Relaxed point defects in Ti5Al2C3 (R-3m)

Each is one defect in a periodic cell, named by the atoms that it adds and removes. Nearby atoms may have rearranged, and its site needn't be the most stable one. Unless it was free, the lattice is the bulk crystal's, which may come from another functional.

One interstitial P atom (Al18C27PTi45), relaxed in r2SCAN with the lattice free:
91
Lattice="0.0004 7.0987 -16.1077 4.6143 -0.8869 -16.1076 0.0005 -1.774 -32.2151" pbc="T T T"
Ti 4.603 2.642 -57.612
Ti 3.087 1.766 -50.691
Ti 1.544 4.426 -50.696
C 3.086 3.538 -49.626
Ti 3.091 -0.014 -48.317
Ti 3.087 5.305 -48.349
C 1.533 4.414 -47.051
C 3.087 1.766 -47.038
Ti 3.07 3.553 -45.963
Al 3.137 0.135 -43.698
Al 1.652 2.54 -43.698
Al 4.474 2.633 -43.697
Al 0.682 5.18 -43.695
Al 3.31 5.328 -43.694
Ti 3.109 -1.797 -41.504
Ti 1.547 0.855 -41.441
Ti 3.067 3.554 -41.443
C 1.566 -0.902 -40.282
C 3.087 1.766 -40.298
C 1.535 4.416 -40.283
Ti 3.095 -0.016 -39.165
Ti 1.54 2.649 -39.165
Ti 0.004 5.312 -39.168
Ti 3.087 5.297 -39.123
Al 3.086 -1.782 -36.881
Al 1.564 0.88 -36.873
Al 4.612 0.882 -36.873
Al 0.01 3.539 -36.883
Al 3.082 3.531 -36.872
Ti 0.009 -0.012 -34.589
Ti 3.087 -0.009 -34.594
Ti 1.55 2.657 -34.589
Ti 0.015 5.314 -34.587
Ti 3.086 5.313 -34.584
C 1.545 -0.898 -33.52
C 0.008 1.768 -33.52
C 3.086 1.768 -33.519
C 1.549 4.43 -33.511
Ti 1.539 0.883 -32.24
Ti 0.013 3.547 -32.21
Ti 3.084 3.547 -32.211
Ti 1.555 6.201 -32.211
C 3.087 -0.009 -30.981
C 0.009 -0.012 -30.925
C 1.545 2.673 -30.943
C 0.013 5.315 -30.927
C 3.087 5.314 -30.918
Ti 1.578 -0.898 -29.905
Ti 4.611 -0.869 -29.905
Ti 3.07 1.741 -29.906
Ti 0.028 1.776 -29.854
Ti 4.603 4.42 -29.797
Ti 1.552 4.452 -29.797
Al 1.449 0.675 -27.587
Al 4.501 1.063 -27.587
Al 2.631 3.027 -27.589
P 3.09 5.314 -27.562
Ti 1.549 4.453 -25.397
Ti 1.59 -0.893 -25.274
Ti 4.601 -0.863 -25.274
Ti 3.069 1.727 -25.273
Ti 0.032 1.776 -25.335
C 0.012 -0.01 -24.192
C 1.545 2.671 -24.175
C 0.012 5.316 -24.192
C 3.087 5.315 -24.205
C 3.087 -0.009 -24.121
Ti 3.088 3.547 -23.062
Ti 0.011 3.551 -23.058
Ti 1.556 6.197 -23.06
Ti 1.533 0.888 -23.014
Al 1.543 -0.902 -20.765
Al 3.089 1.776 -20.764
Al 1.548 4.426 -20.774
Ti 1.551 0.875 -18.483
Ti 0.008 3.544 -18.479
C 0.014 -0.01 -17.412
C 3.087 -0.009 -17.407
C 1.552 2.654 -17.412
C 0.009 5.315 -17.404
Ti 0.02 1.771 -16.133
Ti 1.542 4.426 -16.103
Ti 0.006 7.084 -16.104
C 1.568 0.871 -14.834
C 0.009 3.542 -14.818
Ti 3.104 -0.024 -13.688
Ti 1.548 2.634 -13.747
Al 1.327 -0.257 -11.481
C 0.009 3.539 -8.085
Ti 0.026 1.774 -6.907
Al 0.016 -0.021 -4.659
